Relaxed structures from a DFT study of the etch step (*Ge)2(*GeH)GeH + H(g) → (*Ge)2GeH2 + *GeH• (H• breaking the Ge-Ge dimer bond) on Ge(100)-(2×1), with one H on each dimer atom

They can include metastable forms, forms that only their symmetry keeps from distorting, and reference structures, such as a clean host or a free molecule. Many lattices were held, and may come from another functional. Learned potentials proposed many of the starting structures, and made any amorphous part.

A slab (56 Ge and 25 H atoms, net moment 1 μB), relaxed in r2SCAN+rVV10 with the first 32 atoms held:
81
Lattice="11.3135 0 0 0 11.3135 0 0 0 25" pbc="T T F"
H 3.677 0.849 6.007
H 9.331 0.846 6
H 4.808 1.98 6.007
H 10.467 1.982 6
H 0.846 3.674 6
H 6.505 3.677 6.007
H 1.982 4.811 6
H 7.637 4.808 6.007
H 3.674 6.503 6
H 9.334 6.505 6.007
H 4.811 7.639 6
H 10.465 7.637 6.007
H 0.849 9.334 6.007
H 6.503 9.331 6
H 1.98 10.465 6.007
H 7.639 10.467 6
Ge 2.828 0 6.937
Ge 8.485 0 6.937
Ge 0 2.828 6.937
Ge 5.657 2.828 6.937
Ge 2.828 5.657 6.937
Ge 8.485 5.657 6.937
Ge 0 8.485 6.937
Ge 5.657 8.485 6.937
Ge 1.414 1.414 8.352
Ge 7.071 1.414 8.352
Ge 4.243 4.243 8.352
Ge 9.899 4.243 8.352
Ge 1.414 7.071 8.352
Ge 7.071 7.071 8.352
Ge 4.243 9.899 8.352
Ge 9.899 9.899 8.352
Ge 11.291 0.022 9.763
Ge 2.827 2.842 9.764
Ge 8.515 2.798 9.765
Ge 0.004 5.64 9.766
Ge 5.631 5.683 9.764
Ge 2.853 8.46 9.762
Ge 8.47 8.489 9.764
Ge 5.673 11.309 9.765
Ge 4.27 1.44 11.141
Ge 7.074 4.241 11.085
Ge 9.873 7.045 11.14
Ge 1.415 9.899 11.09
Ge 1.418 4.243 11.22
Ge 7.069 9.895 11.221
Ge 9.903 1.41 11.275
Ge 4.241 7.073 11.267
Ge 2.831 0.002 12.461
Ge 5.699 2.875 12.523
Ge 8.44 5.614 12.524
Ge 11.311 8.482 12.461
Ge 0.035 2.835 12.699
Ge 2.8 5.646 12.696
Ge 5.668 8.512 12.698
Ge 8.479 11.277 12.701
Ge 1.497 1.334 14.019
Ge 7.007 1.455 14.024
Ge 4.284 4.193 14.025
Ge 9.857 4.302 14.025
Ge 7.121 7.027 14.026
Ge 1.333 7.149 14.015
Ge 9.979 9.812 14.021
Ge 4.163 9.979 14.016
Ge 5.123 0.527 15.286
Ge 3.357 2.302 15.286
Ge 10.787 6.185 15.286
Ge 9.012 7.953 15.288
Ge 2.299 9.013 15.278
Ge 0.528 10.784 15.279
Ge 8.54 2.77 15.376
Ge 5.599 5.714 15.399
H 9.554 1.758 15.986
H 4.613 6.7 16.055
H 6.334 4.977 16.528
H 5.505 0.148 16.736
H 2.975 2.675 16.738
H 11.167 5.804 16.735
H 8.638 8.335 16.739
H 2.679 8.632 16.728
H 0.148 11.164 16.729

A slab (56 Ge and 25 H atoms, net moment 1 μB), relaxed in r2SCAN+rVV10 with the first 32 atoms held:
81
Lattice="11.3135 0 0 0 11.3135 0 0 0 25" pbc="T T F"
H 3.677 0.849 6.007
H 9.331 0.846 6
H 4.808 1.98 6.007
H 10.467 1.982 6
H 0.846 3.674 6
H 6.505 3.677 6.007
H 1.982 4.811 6
H 7.637 4.808 6.007
H 3.674 6.503 6
H 9.334 6.505 6.007
H 4.811 7.639 6
H 10.465 7.637 6.007
H 0.849 9.334 6.007
H 6.503 9.331 6
H 1.98 10.465 6.007
H 7.639 10.467 6
Ge 2.828 0 6.937
Ge 8.485 0 6.937
Ge 0 2.828 6.937
Ge 5.657 2.828 6.937
Ge 2.828 5.657 6.937
Ge 8.485 5.657 6.937
Ge 0 8.485 6.937
Ge 5.657 8.485 6.937
Ge 1.414 1.414 8.352
Ge 7.071 1.414 8.352
Ge 4.243 4.243 8.352
Ge 9.899 4.243 8.352
Ge 1.414 7.071 8.352
Ge 7.071 7.071 8.352
Ge 4.243 9.899 8.352
Ge 9.899 9.899 8.352
Ge 11.29 0.02 9.762
Ge 8.508 2.802 9.759
Ge 2.808 2.853 9.772
Ge 0.034 5.628 9.775
Ge 5.633 5.676 9.763
Ge 2.851 8.455 9.759
Ge 8.464 8.501 9.762
Ge 5.668 11.312 9.758
Ge 4.244 1.43 11.116
Ge 7.063 4.228 11.087
Ge 9.892 7.056 11.101
Ge 1.41 9.887 11.084
Ge 7.074 9.918 11.226
Ge 9.902 1.417 11.259
Ge 1.438 4.244 11.294
Ge 4.243 7.072 11.262
Ge 2.812 11.311 12.449
Ge 5.677 2.832 12.498
Ge 8.45 5.638 12.469
Ge 0 8.47 12.461
Ge 11.3 2.836 12.733
Ge 5.646 8.524 12.684
Ge 8.49 11.294 12.707
Ge 2.868 5.662 12.777
Ge 1.466 1.315 14.005
Ge 7.005 1.446 14.021
Ge 9.79 4.322 14.031
Ge 7.128 7.039 13.955
Ge 1.325 7.144 14.039
Ge 9.978 9.806 14.011
Ge 4.143 9.978 14.006
Ge 4.376 4.154 14.101
Ge 5.113 0.512 15.278
Ge 3.325 2.266 15.259
Ge 8.06 3.202 15.347
Ge 10.755 6.189 15.291
Ge 8.983 7.948 15.265
Ge 2.289 9.015 15.288
Ge 0.516 10.776 15.286
Ge 6.045 4.515 15.904
H 6.268 5.916 16.487
H 5.491 0.124 16.727
H 2.944 2.631 16.714
H 8.613 2.658 16.679
H 11.12 5.807 16.745
H 8.6 8.35 16.709
H 2.685 8.645 16.737
H 0.133 11.168 16.733
H 5.438 3.682 17.063

A slab (56 Ge and 25 H atoms, net moment 1 μB), relaxed in r2SCAN+rVV10 with the first 32 atoms held:
81
Lattice="11.3135 0 0 0 11.3135 0 0 0 25" pbc="T T F"
H 3.677 0.848 6.007
H 9.331 0.846 6
H 4.808 1.98 6.007
H 10.467 1.982 6
H 0.846 3.674 6
H 6.505 3.677 6.007
H 1.982 4.811 6
H 7.637 4.808 6.007
H 3.674 6.503 6
H 9.334 6.505 6.007
H 4.811 7.639 6
H 10.465 7.637 6.007
H 0.848 9.334 6.007
H 6.503 9.331 6
H 1.98 10.465 6.007
H 7.639 10.467 6
Ge 2.828 0 6.937
Ge 8.485 0 6.937
Ge 0 2.828 6.937
Ge 5.657 2.828 6.937
Ge 2.828 5.657 6.937
Ge 8.485 5.657 6.937
Ge 0 8.485 6.937
Ge 5.657 8.485 6.937
Ge 1.414 1.414 8.352
Ge 7.071 1.414 8.352
Ge 4.243 4.243 8.352
Ge 9.899 4.243 8.352
Ge 1.414 7.071 8.352
Ge 7.071 7.071 8.352
Ge 4.243 9.899 8.352
Ge 9.899 9.899 8.352
Ge 11.292 0.02 9.76
Ge 2.825 2.842 9.766
Ge 8.514 2.799 9.762
Ge 0.005 5.641 9.765
Ge 5.631 5.683 9.763
Ge 2.853 8.46 9.761
Ge 8.472 8.489 9.766
Ge 5.673 11.309 9.764
Ge 4.269 1.437 11.14
Ge 7.073 4.241 11.083
Ge 9.876 7.046 11.14
Ge 1.415 9.898 11.09
Ge 1.418 4.247 11.223
Ge 7.066 9.895 11.222
Ge 9.903 1.41 11.266
Ge 4.241 7.073 11.266
Ge 2.83 0 12.462
Ge 5.697 2.875 12.521
Ge 8.44 5.618 12.52
Ge 11.312 8.485 12.462
Ge 0.034 2.831 12.697
Ge 2.801 5.65 12.699
Ge 5.663 8.511 12.7
Ge 8.482 11.278 12.696
Ge 1.498 1.332 14.021
Ge 7.01 1.457 14.022
Ge 4.285 4.193 14.026
Ge 9.856 4.304 14.023
Ge 7.12 7.027 14.026
Ge 1.335 7.153 14.017
Ge 9.978 9.813 14.022
Ge 4.16 9.978 14.018
Ge 5.123 0.526 15.284
Ge 3.357 2.302 15.287
Ge 10.788 6.188 15.285
Ge 9.011 7.953 15.288
Ge 2.298 9.015 15.284
Ge 0.526 10.785 15.282
Ge 8.488 2.823 15.386
Ge 5.64 5.672 15.407
H 9.445 1.873 16.162
H 4.69 6.622 16.16
H 6.435 4.877 16.456
H 5.507 0.147 16.734
H 2.977 2.674 16.74
H 11.166 5.804 16.735
H 8.638 8.334 16.74
H 2.677 8.635 16.734
H 0.142 11.169 16.73

A slab (56 Ge and 25 H atoms, net moment 1 μB), relaxed in r2SCAN+rVV10 with the first 32 atoms held:
81
Lattice="11.3135 0 0 0 11.3135 0 0 0 25" pbc="T T F"
H 3.677 0.849 6.007
H 9.331 0.846 6
H 4.808 1.98 6.007
H 10.467 1.982 6
H 0.846 3.674 6
H 6.505 3.677 6.007
H 1.982 4.811 6
H 7.637 4.808 6.007
H 3.674 6.503 6
H 9.334 6.505 6.007
H 4.811 7.639 6
H 10.465 7.637 6.007
H 0.849 9.334 6.007
H 6.503 9.331 6
H 1.98 10.465 6.007
H 7.639 10.467 6
Ge 2.828 0 6.937
Ge 8.485 0 6.937
Ge 0 2.828 6.937
Ge 5.657 2.828 6.937
Ge 2.828 5.657 6.937
Ge 8.485 5.657 6.937
Ge 0 8.485 6.937
Ge 5.657 8.485 6.937
Ge 1.414 1.414 8.352
Ge 7.071 1.414 8.352
Ge 4.243 4.243 8.352
Ge 9.899 4.243 8.352
Ge 1.414 7.071 8.352
Ge 7.071 7.071 8.352
Ge 4.243 9.899 8.352
Ge 9.899 9.899 8.352
Ge 11.29 0.023 9.764
Ge 2.826 2.843 9.764
Ge 8.515 2.798 9.765
Ge 0.004 5.64 9.766
Ge 5.632 5.682 9.764
Ge 2.852 8.461 9.763
Ge 8.469 8.489 9.765
Ge 5.672 11.31 9.766
Ge 4.268 1.44 11.14
Ge 7.074 4.24 11.085
Ge 9.873 7.045 11.139
Ge 1.414 9.899 11.089
Ge 1.417 4.244 11.222
Ge 7.068 9.896 11.222
Ge 9.901 1.412 11.276
Ge 4.24 7.073 11.267
Ge 2.829 0.003 12.461
Ge 5.697 2.875 12.524
Ge 8.439 5.615 12.524
Ge 11.31 8.484 12.461
Ge 0.031 2.837 12.702
Ge 2.799 5.647 12.698
Ge 5.665 8.513 12.699
Ge 8.476 11.281 12.703
Ge 1.496 1.335 14.02
Ge 7.003 1.455 14.028
Ge 4.284 4.194 14.027
Ge 9.854 4.305 14.029
Ge 7.118 7.027 14.027
Ge 1.33 7.15 14.015
Ge 9.977 9.814 14.02
Ge 4.16 9.98 14.016
Ge 5.12 0.526 15.289
Ge 3.355 2.303 15.287
Ge 10.784 6.19 15.288
Ge 9.008 7.956 15.287
Ge 2.298 9.013 15.277
Ge 0.528 10.784 15.279
Ge 8.525 2.783 15.379
Ge 5.615 5.697 15.407
H 9.532 1.778 16.011
H 4.643 6.669 16.102
H 6.377 4.934 16.502
H 5.501 0.146 16.738
H 2.971 2.676 16.739
H 11.166 5.811 16.738
H 8.635 8.34 16.738
H 2.679 8.632 16.727
H 0.148 11.163 16.729
